Relaxed surfaces of K2BaO2 (P-3m1)

Miller indices refer to the conventional cell with roughly a = 4.0 Å, c = 6.9 Å. A slab's termination, or an adsorbate's site, needn't be the most stable one. Unless it was free, the lattice is the bulk crystal's, which may come from another functional.

A (0001) slab (2 Ba, 4 K and 4 O atoms), relaxed in LDA:
10
Lattice="4.0324 0 0 -2.0162 3.4922 0 0 0 27.8009" pbc="T T F"
K 0 2.328 7.857
O 2.016 1.164 8.972
Ba 0 0 10.424
O 0 2.328 11.896
K 2.016 1.164 12.947
K 0 2.328 14.854
O 2.016 1.164 15.905
Ba 0 0 17.377
O 0 2.328 18.828
K 2.016 1.164 19.944
